Relaxed point defects in WNb4CN4 (C2)

Each is one defect in a periodic cell, named by the atoms that it adds and removes. Nearby atoms may have rearranged, and its site needn't be the most stable one. Unless it was free, the lattice is the bulk crystal's, which may come from another functional.

Cu in place of one Nb atom (C8CuN32Nb31W8), relaxed in r2SCAN:
80
Lattice="1.8217 5.1058 -8.0163 1.8217 -5.1058 -8.0163 -13.2729 0 12.0235" pbc="T T T"
W 2.731 0.003 -12.018
Nb 0.239 0.018 -10.4
C 2.278 0.836 -10.026
N 1.04 -1.675 -9.202
N 1.035 3.426 -9.21
Cu -2.294 -0.135 -8.849
N -0.076 0.87 -8.404
N -1.417 -1.837 -7.572
Nb 0.594 -2.568 -7.211
Nb -4.646 0.01 -7.238
Nb 0.602 2.549 -7.225
N -2.697 0.911 -6.777
Nb -0.686 -0.004 -6.496
C -3.897 -1.705 -6.023
C 1.347 0.836 -6.021
Nb -1.879 -2.562 -5.615
Nb -7.159 0.005 -5.619
Nb -1.897 2.55 -5.615
N 0.129 -1.673 -5.205
N -5.14 0.873 -5.198
N 0.134 3.421 -5.187
Nb -3.132 0.012 -4.818
N -1.073 -4.282 -4.387
N -6.352 -1.715 -4.402
N -1.083 0.828 -4.414
W -4.347 -2.542 -4.018
W 0.899 0.002 -4.023
W -4.361 2.557 -3.996
N -2.364 -1.712 -3.612
N -7.636 0.835 -3.625
N -2.365 3.388 -3.611
Nb -0.323 -2.556 -3.207
Nb -5.587 0 -3.208
Nb -0.324 2.558 -3.205
N -3.548 -4.171 -2.93
N -3.572 0.873 -2.818
Nb -6.839 -2.543 -2.4
Nb -1.562 -0.002 -2.41
Nb -6.819 2.558 -2.401
C -4.814 -1.718 -1.999
C -10.083 0.84 -2.001
C 0.454 0.845 -2.01
C -4.816 3.333 -1.995
Nb -2.812 -2.593 -1.601
Nb -8.071 0.006 -1.601
Nb -2.815 2.559 -1.581
N -6.143 -4.174 -1.199
N -6.049 0.868 -1.179
Nb -9.322 -2.551 -0.798
Nb -4.041 -0.011 -0.801
Nb -9.314 2.556 -0.804
N -7.268 -1.71 -0.38
N -1.989 0.823 -0.395
N -7.252 3.387 -0.384
W -5.282 -2.568 0.004
W -5.254 2.552 0.003
N -8.554 -4.276 0.387
N -3.285 -1.737 0.379
N -8.548 0.835 0.39
Nb -6.497 -0.003 0.804
N -9.764 -1.675 1.193
N -4.499 0.859 1.188
N -9.769 3.43 1.176
Nb -7.738 -2.552 1.607
Nb -2.467 -0.008 1.604
Nb -7.733 2.563 1.601
C -5.734 -1.705 1.998
Nb -8.969 0.005 2.419
N -6.956 0.876 2.84
Nb -10.219 -2.548 3.21
Nb -4.947 0.008 3.203
Nb -10.219 2.558 3.203
N -8.159 -1.704 3.641
W -11.44 0.011 4.005
N -9.443 0.837 4.4
Nb -7.357 0.026 4.877
N -10.671 -1.678 5.192
N -10.677 3.427 5.192
Nb -9.896 0.014 6.414
W -13.271 0.001 12.019

Cu in place of one W atom (C8CuN32Nb32W7), relaxed in r2SCAN:
80
Lattice="1.8217 5.1058 -8.0163 1.8217 -5.1058 -8.0163 -13.2729 0 12.0235" pbc="T T T"
C 3.136 0.885 -13.98
W 2.732 0.01 -12.03
Nb 0.264 -0.006 -10.423
N 1.001 3.302 -9.266
N 1.054 -1.685 -9.196
Nb -2.22 0.001 -8.812
N -0.17 0.827 -8.392
N -1.453 -1.708 -7.622
Nb 0.583 -2.569 -7.214
Nb -4.67 0.001 -7.208
Nb 0.623 2.553 -7.224
N -2.665 0.873 -6.822
Nb -0.643 0.002 -6.405
C -3.9 -1.705 -6.002
C 1.361 0.841 -6.01
Nb -1.886 -2.551 -5.609
Nb -7.16 0.021 -5.591
Nb -1.879 2.56 -5.612
N 0.131 -1.675 -5.204
N -5.116 0.867 -5.2
N 0.141 3.428 -5.207
Nb -3.111 -0.002 -4.79
N -1.09 -4.281 -4.401
N -6.361 -1.72 -4.397
N -1.072 0.826 -4.364
W -4.354 -2.551 -4.006
W -4.345 2.559 -4.012
N -2.36 -1.717 -3.609
N -7.471 0.906 -3.611
N -2.362 3.385 -3.631
Nb -0.325 -2.564 -3.2
Nb -5.563 0.01 -3.21
Nb -0.302 2.551 -3.204
N -3.581 -4.236 -2.824
N -3.564 0.87 -2.811
Nb -6.827 -2.568 -2.404
Nb -6.811 2.557 -2.411
Nb -1.515 -0.003 -2.312
C -4.812 -1.712 -2.003
C -4.812 3.398 -2.003
Nb -8.108 -0.003 -1.695
Nb -2.796 -2.568 -1.603
Nb -2.812 2.557 -1.596
N -6.043 -4.236 -1.183
N -6.059 0.871 -1.196
Nb -9.299 -2.564 -0.807
Nb -4.06 0.01 -0.797
Nb -9.321 2.551 -0.803
N -7.263 -1.717 -0.398
N -2.152 0.906 -0.396
N -7.261 3.385 -0.376
W -5.269 -2.551 -0.001
W -5.278 2.559 0.005
N -8.533 -4.281 0.394
N -3.262 -1.72 0.39
N -8.552 0.826 0.357
Nb -6.512 -0.002 0.783
N -9.754 -1.675 1.197
N -4.507 0.867 1.193
N -9.764 3.428 1.2
Nb -7.737 -2.551 1.602
Nb -2.463 0.021 1.584
Nb -7.745 2.56 1.605
C -5.723 -1.704 1.995
C -10.985 0.841 2.003
Nb -8.98 0.003 2.398
N -6.958 0.873 2.815
Nb -10.206 -2.569 3.207
Nb -4.953 0.001 3.201
Nb -10.246 2.553 3.217
N -8.171 -1.708 3.616
Cu -11.448 -4.999 4.008
W -11.448 -0.001 4.008
N -9.454 0.827 4.385
Nb -7.403 0.001 4.805
N -10.677 -1.684 5.189
N -10.624 3.302 5.259
Nb -9.888 -0.006 6.416
W -12.355 0.01 8.023
C -12.759 0.885 9.973

Cu in place of one C atom (C7CuN32Nb32W8), relaxed in r2SCAN:
80
Lattice="1.8217 5.1058 -8.0163 1.8217 -5.1058 -8.0163 -13.2729 0 12.0235" pbc="T T T"
Cu 3.188 0.754 -14.029
W 2.67 -0.027 -11.898
Nb 0.237 0.001 -10.401
C 2.261 0.849 -9.975
N 1.036 -1.672 -9.211
N 1.04 3.406 -9.228
Nb -2.228 0.001 -8.815
N -0.177 0.844 -8.391
N -1.468 -1.711 -7.635
Nb 0.57 -2.498 -7.264
Nb -4.669 0.001 -7.219
Nb 0.594 2.577 -7.214
N -2.672 0.873 -6.828
Nb -0.651 0.013 -6.412
C -3.899 -1.71 -6.012
C 1.366 0.865 -6.012
Nb -1.888 -2.556 -5.61
Nb -7.134 0.001 -5.633
Nb -1.901 2.548 -5.607
N 0.138 -1.667 -5.199
N -5.127 0.871 -5.203
N 0.109 3.426 -5.168
Nb -3.129 -0.003 -4.816
N -1.118 -4.289 -4.359
N -6.335 -1.727 -4.4
N -1.083 0.833 -4.401
W -4.354 -2.552 -4.008
W 0.91 0.012 -4.018
W -4.364 2.553 -4.009
N -7.6 0.816 -3.658
N -2.366 -1.725 -3.625
N -2.384 3.378 -3.617
Nb -0.317 -2.56 -3.21
Nb -5.564 -0.004 -3.224
Nb -0.327 2.546 -3.208
N -3.592 -4.235 -2.815
N -3.582 0.871 -2.832
Nb -6.818 -2.558 -2.411
Nb -1.563 0.001 -2.417
Nb -6.831 2.55 -2.407
C -4.808 -1.711 -2.007
C -4.82 3.396 -2.005
Nb -2.802 -2.552 -1.603
Nb -7.953 -0.027 -1.625
Nb -2.811 2.545 -1.609
N -6.047 -4.233 -1.189
N -6.013 0.877 -1.182
Nb -9.312 -2.528 -0.803
Nb -4.041 0 -0.807
Nb -9.288 2.608 -0.753
N -7.247 -1.732 -0.378
N -2.006 0.833 -0.417
N -7.25 3.395 -0.382
W -5.27 -2.554 -0.001
W -5.27 2.561 -0.001
N -8.542 -4.262 0.374
N -3.293 -1.732 0.377
N -8.534 0.833 0.416
Nb -6.5 0 0.806
N -9.758 -1.699 1.211
N -4.527 0.877 1.181
N -9.755 3.434 1.194
Nb -7.738 -2.552 1.602
Nb -2.588 -0.027 1.624
Nb -7.729 2.545 1.608
C -5.733 -1.711 2.006
Nb -8.977 0.001 2.416
N -6.959 0.871 2.831
Nb -10.223 -2.56 3.209
Nb -4.977 -0.004 3.223
Nb -10.214 2.546 3.207
N -8.174 -1.725 3.624
W -11.451 0.012 4.017
N -9.457 0.833 4.4
Nb -7.411 -0.003 4.815
N -10.679 -1.667 5.198
N -10.65 3.426 5.167
Nb -9.889 0.013 6.411
C -12.801 0.849 9.974
W -13.211 -0.027 11.897

Cu in place of one N atom (C8CuN31Nb32W8), relaxed in r2SCAN:
80
Lattice="1.8217 5.1058 -8.0163 1.8217 -5.1058 -8.0163 -13.2729 0 12.0235" pbc="T T T"
Nb 0.279 0.034 -10.427
N 1.091 -1.653 -9.189
N 1.055 3.413 -9.192
Nb -2.222 0.013 -8.815
N -0.162 0.838 -8.394
N -1.447 -1.707 -7.602
Nb 0.611 -2.553 -7.206
Nb -4.688 -0.009 -7.219
Nb 0.598 2.543 -7.208
N -2.683 0.865 -6.837
Nb -0.644 0.006 -6.407
C -3.905 -1.731 -6.034
C 1.365 0.836 -6.008
Nb -1.883 -2.551 -5.613
Nb -7.164 -0.004 -5.627
Nb -1.893 2.555 -5.602
N 0.143 -1.68 -5.193
N -5.159 0.865 -5.233
N 0.135 3.425 -5.19
Nb -3.149 -0.036 -4.847
N -1.072 -4.258 -4.394
N -6.379 -1.767 -4.418
N -1.082 0.823 -4.382
W -4.362 2.703 -4.099
W -4.366 -2.557 -4.009
W -9.63 0 -3.999
N -2.363 -1.728 -3.628
N -7.655 0.828 -3.636
N -2.354 3.456 -3.64
Nb -0.309 -2.555 -3.21
Nb -5.683 -0.119 -3.22
Nb -0.318 2.56 -3.206
N -3.582 -4.218 -2.826
Cu -3.708 0.97 -2.74
Nb -6.852 -2.587 -2.399
Nb -1.517 -0.022 -2.373
Nb -6.797 2.535 -2.421
C -4.845 -1.749 -1.988
C -10.076 0.841 -1.998
C -4.792 3.42 -2.02
Nb -2.8 -2.556 -1.603
Nb -8.076 -0.007 -1.599
Nb -2.73 2.695 -1.578
N -6.053 -4.248 -1.185
N -6.05 0.839 -1.178
Nb -9.319 -2.56 -0.8
Nb -9.303 2.549 -0.806
Nb -4.059 -0.103 -0.703
N -7.279 -1.731 -0.388
N -1.961 0.826 -0.355
N -7.253 3.372 -0.399
W -5.281 -2.58 0
W -10.534 0.002 -0.001
W -5.247 2.542 -0.015
N -8.551 -4.283 0.375
N -3.263 -1.764 0.412
N -8.547 0.829 0.38
Nb -6.508 0.002 0.797
N -9.766 -1.679 1.182
N -4.485 0.888 1.209
N -9.761 3.42 1.18
Nb -7.747 -2.557 1.589
Nb -2.452 0.001 1.612
Nb -7.742 2.545 1.589
C -5.712 -1.685 1.951
C -10.987 0.846 2
Nb -8.982 0.001 2.4
N -6.963 0.875 2.812
Nb -10.216 -2.553 3.207
Nb -4.942 0.034 3.194
Nb -10.227 2.544 3.203
N -8.202 -1.703 3.603
W -11.442 0.003 4.011
N -9.463 0.822 4.393
Nb -7.413 0.011 4.809
N -10.659 -1.688 5.197
N -10.681 3.413 5.196
Nb -9.894 -0.013 6.411
W -12.359 0.001 8.011
C -12.804 0.847 10.02
